Relaxed structures from a DFT study of these cases:
- N in place of one Ti atom 0.2 Å below the TiN(100) surface
- N in place of one Ti atom 2.2 Å below the TiN(100) surface
- N in place of one Ti atom 4.2 Å below the TiN(100) surface

They can include metastable forms, forms that only their symmetry keeps from distorting, and reference structures, such as a clean host or a free molecule. Many lattices were held, and may come from another functional. Learned potentials proposed many of the starting structures, and made any amorphous part.

A slab (49 N and 47 Ti atoms), relaxed in rev-vdW-DF2 with the first 32 atoms held:
96
Lattice="8.4645 0 0 0 8.4645 0 0 0 24.1" pbc="T T F"
N 0 0 5.5
Ti 2.116 0 5.5
N 4.232 0 5.5
Ti 6.348 0 5.5
Ti 0 2.116 5.5
N 2.116 2.116 5.5
Ti 4.232 2.116 5.5
N 6.348 2.116 5.5
N 0 4.232 5.5
Ti 2.116 4.232 5.5
N 4.232 4.232 5.5
Ti 6.348 4.232 5.5
Ti 0 6.348 5.5
N 2.116 6.348 5.5
Ti 4.232 6.348 5.5
N 6.348 6.348 5.5
Ti 0 0 7.616
N 2.116 0 7.616
Ti 4.232 0 7.616
N 6.348 0 7.616
N 0 2.116 7.616
Ti 2.116 2.116 7.616
N 4.232 2.116 7.616
Ti 6.348 2.116 7.616
Ti 0 4.232 7.616
N 2.116 4.232 7.616
Ti 4.232 4.232 7.616
N 6.348 4.232 7.616
N 0 6.348 7.616
Ti 2.116 6.348 7.616
N 4.232 6.348 7.616
Ti 6.348 6.348 7.616
Ti 2.113 -0.001 9.74
Ti 6.353 0.007 9.731
Ti 0.005 2.116 9.731
N 2.115 2.116 9.741
Ti 4.23 2.116 9.729
N 6.351 2.116 9.735
N 0 4.237 9.748
Ti 2.112 4.233 9.74
N 4.234 4.234 9.735
Ti 6.353 4.226 9.731
Ti 0.011 6.348 9.694
N 2.113 6.348 9.743
Ti 4.219 6.348 9.717
N 6.349 6.348 9.697
N 0 8.46 9.748
N 4.234 8.462 9.735
N 6.354 0.004 11.824
N 0.002 2.116 11.829
N 4.24 2.116 11.813
Ti 6.361 2.116 11.847
N 2.119 4.235 11.831
N 6.354 4.228 11.823
N 4.228 6.348 11.823
Ti 6.365 6.349 11.768
N 2.119 8.461 11.831
Ti 2.11 2.116 11.879
Ti 4.241 4.243 11.862
Ti 0.001 4.252 11.887
N 0.003 6.349 11.856
Ti 2.097 6.349 11.861
Ti 0 8.444 11.887
Ti 4.241 8.453 11.861
N 6.347 6.348 13.827
Ti 2.135 0.008 13.937
Ti 0.023 2.116 13.947
Ti 4.228 2.116 13.914
N 6.364 2.116 13.946
Ti 2.135 4.224 13.937
Ti 6.341 4.305 13.925
Ti 4.329 6.348 13.948
Ti 6.341 8.391 13.925
N 2.123 2.116 13.978
N -0.001 4.246 14.009
N 4.247 4.237 13.964
N 2.119 6.348 13.983
N -0.001 8.451 14.01
N 4.247 8.46 13.964
Ti 8.389 6.348 14.17
Ti 2.14 2.116 15.949
Ti 6.387 2.116 15.923
Ti 4.33 4.259 15.935
Ti 4.33 8.437 15.935
N 6.295 0.156 16.032
N 6.296 4.076 16.033
Ti 8.391 4.307 15.992
Ti 2.243 6.349 15.979
N 4.199 6.348 16.019
Ti 8.391 8.391 15.992
N 2.175 0.038 16.085
N 4.236 2.116 16.074
N 8.463 2.116 16.104
N 2.175 4.194 16.085
N 7.568 6.349 16.152
N 0.386 6.349 16.421

A slab (49 N and 47 Ti atoms), relaxed in rev-vdW-DF2 with the first 32 atoms held:
96
Lattice="8.4645 0 0 0 8.4645 0 0 0 24.1" pbc="T T F"
N 0 0 5.5
Ti 2.116 0 5.5
N 4.232 0 5.5
Ti 6.348 0 5.5
Ti 0 2.116 5.5
N 2.116 2.116 5.5
Ti 4.232 2.116 5.5
N 6.348 2.116 5.5
N 0 4.232 5.5
Ti 2.116 4.232 5.5
N 4.232 4.232 5.5
Ti 6.348 4.232 5.5
Ti 0 6.348 5.5
N 2.116 6.348 5.5
Ti 4.232 6.348 5.5
N 6.348 6.348 5.5
Ti 0 0 7.616
N 2.116 0 7.616
Ti 4.232 0 7.616
N 6.348 0 7.616
N 0 2.116 7.616
Ti 2.116 2.116 7.616
N 4.232 2.116 7.616
Ti 6.348 2.116 7.616
Ti 0 4.232 7.616
N 2.116 4.232 7.616
Ti 4.232 4.232 7.616
N 6.348 4.232 7.616
N 0 6.348 7.616
Ti 2.116 6.348 7.616
N 4.232 6.348 7.616
Ti 6.348 6.348 7.616
N 4.233 0 9.737
Ti 6.349 0 9.734
Ti 0.003 2.118 9.725
N 2.117 2.117 9.742
Ti 4.23 2.118 9.733
N 6.349 2.117 9.739
Ti 2.119 4.235 9.732
N 4.234 4.234 9.739
Ti 6.347 4.232 9.724
N 8.463 4.235 9.741
Ti 0.009 6.347 9.719
N 2.118 6.349 9.739
Ti 4.223 6.348 9.714
N 6.346 6.348 9.702
Ti 2.115 8.462 9.739
N 8.463 8.462 9.738
N 6.347 0.001 11.83
N 4.235 2.108 11.82
N 8.462 2.117 11.816
N 2.117 4.236 11.826
N 6.347 4.23 11.826
N 0.005 6.349 11.829
Ti 6.349 6.35 11.774
N 2.118 8.461 11.83
Ti 4.245 0.003 11.855
Ti 2.11 2.116 11.88
Ti 6.353 2.114 11.857
Ti 4.236 4.226 11.876
Ti 8.46 4.237 11.878
Ti 2.124 6.349 11.859
N 4.229 6.351 11.851
Ti 8.452 8.461 11.868
Ti 0.007 2.12 13.919
Ti 4.219 2.117 13.914
Ti 2.114 4.253 13.936
Ti 6.349 4.328 13.947
N 6.344 6.347 13.879
Ti 6.331 8.369 13.942
Ti 2.128 8.455 13.938
N 2.111 2.119 13.977
N 6.35 2.113 13.956
N 4.238 4.233 13.981
N 8.457 4.245 13.98
Ti 4.287 6.349 14.035
N 2.114 6.35 13.974
Ti 8.391 6.352 13.96
N 4.239 8.462 13.994
N 8.452 8.461 13.973
Ti 2.067 2.114 15.941
Ti 6.39 2.111 15.925
Ti 4.3 4.14 15.942
Ti 8.398 8.403 15.939
N 2.046 0.045 16.047
Ti 4.31 0.009 16.05
N 6.342 0.099 16.036
N 6.342 4.124 16.035
Ti 8.41 4.308 15.951
N 4.249 6.307 16.012
N 0.104 6.351 16.04
Ti 2.119 6.381 16.036
N 4.239 2.089 16.116
N 8.449 2.124 16.094
N 2.118 4.24 16.105
N 3.828 6.801 17.186

A slab (49 N and 47 Ti atoms), relaxed in rev-vdW-DF2 with the first 32 atoms held:
96
Lattice="8.4645 0 0 0 8.4645 0 0 0 24.1" pbc="T T F"
N 0 0 5.5
Ti 2.116 0 5.5
N 4.232 0 5.5
Ti 6.348 0 5.5
Ti 0 2.116 5.5
N 2.116 2.116 5.5
Ti 4.232 2.116 5.5
N 6.348 2.116 5.5
N 0 4.232 5.5
Ti 2.116 4.232 5.5
N 4.232 4.232 5.5
Ti 6.348 4.232 5.5
Ti 0 6.348 5.5
N 2.116 6.348 5.5
Ti 4.232 6.348 5.5
N 6.348 6.348 5.5
Ti 0 0 7.616
N 2.116 0 7.616
Ti 4.232 0 7.616
N 6.348 0 7.616
N 0 2.116 7.616
Ti 2.116 2.116 7.616
N 4.232 2.116 7.616
Ti 6.348 2.116 7.616
Ti 0 4.232 7.616
N 2.116 4.232 7.616
Ti 4.232 4.232 7.616
N 6.348 4.232 7.616
N 0 6.348 7.616
Ti 2.116 6.348 7.616
N 4.232 6.348 7.616
Ti 6.348 6.348 7.616
N 0 0.004 9.742
Ti 2.115 -0.001 9.73
N 4.232 0.003 9.737
Ti 6.349 -0.001 9.73
Ti 0 2.116 9.74
N 2.119 2.116 9.737
Ti 4.232 2.116 9.683
N 6.345 2.116 9.737
N 0 4.229 9.742
Ti 2.115 4.233 9.73
N 4.232 4.229 9.737
Ti 6.349 4.233 9.73
Ti 0 6.348 9.744
N 2.12 6.348 9.742
Ti 4.232 6.348 9.74
N 6.345 6.348 9.742
N 2.12 0.004 11.818
N 6.344 0.004 11.818
N 0 2.116 11.821
N 4.232 2.116 11.771
N 2.12 4.228 11.818
N 6.344 4.228 11.818
N 0 6.348 11.818
N 4.232 6.348 11.821
Ti 0 0.008 11.873
Ti 4.232 0.062 11.888
Ti 2.178 2.116 11.888
Ti 6.287 2.116 11.888
Ti 0 4.224 11.873
Ti 4.232 4.17 11.888
Ti 2.124 6.348 11.873
Ti 6.34 6.348 11.873
Ti 2.162 0.046 13.91
Ti 6.302 0.046 13.91
Ti 0 2.116 13.902
Ti 2.162 4.186 13.91
Ti 6.302 4.186 13.91
Ti 0 6.349 13.912
Ti 4.232 6.349 13.902
N 0 0.009 13.972
N 2.071 2.116 13.961
N 6.393 2.116 13.961
N 0 4.223 13.972
N 4.232 4.277 13.961
N 2.125 6.348 13.972
N 6.339 6.348 13.972
N 4.232 8.42 13.961
N 4.232 2.116 15.608
Ti 0 0.032 15.932
Ti 0 4.201 15.932
Ti 2.148 6.349 15.932
Ti 6.317 6.349 15.932
Ti 4.232 0.09 15.962
Ti 2.206 2.116 15.962
Ti 6.259 2.116 15.962
Ti 4.233 4.143 15.962
N 0 2.116 16.085
N 2.114 4.234 16.079
N 6.35 4.234 16.079
N 0 6.349 16.093
N 4.232 6.348 16.085
N 2.114 8.463 16.079
N 6.35 8.463 16.079
N 4.232 2.116 17.041

A slab (49 N and 47 Ti atoms), relaxed in rev-vdW-DF2 with the first 32 atoms held:
96
Lattice="8.4645 0 0 0 8.4645 0 0 0 24.1" pbc="T T F"
N 0 0 5.5
Ti 2.116 0 5.5
N 4.232 0 5.5
Ti 6.348 0 5.5
Ti 0 2.116 5.5
N 2.116 2.116 5.5
Ti 4.232 2.116 5.5
N 6.348 2.116 5.5
N 0 4.232 5.5
Ti 2.116 4.232 5.5
N 4.232 4.232 5.5
Ti 6.348 4.232 5.5
Ti 0 6.348 5.5
N 2.116 6.348 5.5
Ti 4.232 6.348 5.5
N 6.348 6.348 5.5
Ti 0 0 7.616
N 2.116 0 7.616
Ti 4.232 0 7.616
N 6.348 0 7.616
N 0 2.116 7.616
Ti 2.116 2.116 7.616
N 4.232 2.116 7.616
Ti 6.348 2.116 7.616
Ti 0 4.232 7.616
N 2.116 4.232 7.616
Ti 4.232 4.232 7.616
N 6.348 4.232 7.616
N 0 6.348 7.616
Ti 2.116 6.348 7.616
N 4.232 6.348 7.616
Ti 6.348 6.348 7.616
Ti 0.004 2.116 9.727
N 2.116 2.116 9.734
Ti 4.228 2.116 9.727
N 6.348 2.116 9.738
N 0.002 4.234 9.734
N 4.231 4.234 9.734
Ti 6.348 4.236 9.727
N 2.116 6.348 9.692
N 6.348 6.348 9.734
N 0.002 8.463 9.734
N 4.231 8.463 9.734
Ti 6.348 8.46 9.727
Ti 2.116 4.288 9.772
Ti 0.056 6.348 9.772
Ti 4.176 6.348 9.772
Ti 2.116 8.408 9.772
N 2.116 0.092 11.791
N 0.006 2.116 11.809
N 4.227 2.116 11.809
N 2.116 4.14 11.792
N 6.348 4.238 11.809
N 4.325 6.348 11.792
N 8.372 6.348 11.792
N 6.348 8.459 11.809
Ti 2.116 2.116 11.854
Ti 6.348 2.116 11.867
Ti 0.024 4.256 11.853
Ti 4.209 4.256 11.853
Ti 6.348 6.348 11.854
Ti 0.024 8.441 11.853
Ti 4.209 8.441 11.853
N 2.116 6.348 13.159
Ti 6.348 0.003 13.907
Ti 4.236 2.116 13.907
Ti 8.461 2.116 13.907
Ti 6.348 4.228 13.907
Ti 2.116 4.335 13.86
Ti 0.103 6.348 13.86
Ti 4.13 6.348 13.86
Ti 2.116 8.362 13.86
N 2.116 2.116 13.965
N 6.348 2.116 13.956
N 0.012 4.244 13.976
N 4.221 4.244 13.976
N 6.348 6.348 13.965
N 0.012 8.453 13.976
N 4.221 8.453 13.976
N 2.116 6.349 14.517
Ti 2.116 2.116 15.945
Ti 6.349 2.116 15.928
Ti 6.348 6.348 15.945
Ti 4.242 0.01 15.956
Ti 8.455 0.01 15.956
Ti 4.243 4.222 15.956
Ti 8.454 4.222 15.956
N 6.349 0.003 16.1
N 4.236 2.116 16.1
N 8.461 2.116 16.1
N 6.349 4.229 16.1
N 2.116 0.043 16.21
N 2.116 4.189 16.21
N 4.276 6.348 16.21
N 8.421 6.348 16.21
Ti 2.117 6.346 16.302

A slab (49 N and 47 Ti atoms), relaxed in rev-vdW-DF2 with the first 32 atoms held:
96
Lattice="8.4645 0 0 0 8.4645 0 0 0 24.1" pbc="T T F"
N 0 0 5.5
Ti 2.116 0 5.5
N 4.232 0 5.5
Ti 6.348 0 5.5
Ti 0 2.116 5.5
N 2.116 2.116 5.5
Ti 4.232 2.116 5.5
N 6.348 2.116 5.5
N 0 4.232 5.5
Ti 2.116 4.232 5.5
N 4.232 4.232 5.5
Ti 6.348 4.232 5.5
Ti 0 6.348 5.5
N 2.116 6.348 5.5
Ti 4.232 6.348 5.5
N 6.348 6.348 5.5
Ti 0 0 7.616
N 2.116 0 7.616
Ti 4.232 0 7.616
N 6.348 0 7.616
N 0 2.116 7.616
Ti 2.116 2.116 7.616
N 4.232 2.116 7.616
Ti 6.348 2.116 7.616
Ti 0 4.232 7.616
N 2.116 4.232 7.616
Ti 4.232 4.232 7.616
N 6.348 4.232 7.616
N 0 6.348 7.616
Ti 2.116 6.348 7.616
N 4.232 6.348 7.616
Ti 6.348 6.348 7.616
N 2.088 6.348 9.615
N 2.119 2.116 9.737
Ti 4.239 2.116 9.745
N 6.349 2.116 9.74
Ti 8.459 2.116 9.732
N 0.007 4.234 9.743
Ti 2.105 4.246 9.75
Ti 6.358 4.24 9.739
Ti 0.08 6.348 9.745
N 6.383 6.348 9.726
N 0.007 8.463 9.743
Ti 2.105 8.451 9.75
Ti 6.358 8.457 9.739
N 4.229 4.244 9.752
Ti 4.119 6.348 9.785
N 4.229 8.453 9.752
N 6.385 0.015 11.816
N 2.083 0.103 11.818
N 0.006 2.116 11.819
N 4.234 2.116 11.818
N 2.083 4.129 11.818
N 6.385 4.217 11.816
N 0.052 6.348 11.827
N 4.654 6.348 11.821
Ti 2.12 2.116 11.884
Ti 6.365 2.116 11.875
Ti 0.085 4.274 11.878
Ti 4.144 4.319 11.864
N 3.317 6.349 11.871
Ti 6.515 6.348 11.854
Ti 0.085 8.422 11.878
Ti 4.144 8.377 11.864
Ti 4.129 6.348 13.839
Ti 6.367 0.01 13.91
Ti 4.241 2.116 13.894
Ti 8.459 2.116 13.914
Ti 2.102 4.239 13.932
Ti 6.367 4.222 13.91
Ti 0.081 6.348 13.907
Ti 2.102 8.458 13.932
N 2.121 2.116 13.98
N 6.35 2.116 13.971
N 0.011 4.237 13.982
N 4.231 4.247 13.963
N 6.373 6.348 13.998
N 4.231 8.45 13.963
N 0.011 8.46 13.982
N 2.099 6.348 14.176
Ti 6.344 2.116 15.944
Ti 4.239 4.24 15.936
Ti 6.362 6.348 15.942
Ti 4.239 8.456 15.936
Ti 8.459 0.001 15.96
Ti 2.122 2.116 15.954
Ti 8.459 4.231 15.96
N 2.124 0.003 16.137
N 0.004 2.116 16.12
N 4.231 2.116 16.101
N 2.124 4.229 16.137
N 6.345 4.237 16.112
Ti 2.107 6.348 16.082
N 4.233 6.348 16.084
N 8.461 6.348 16.13
N 6.345 8.459 16.112
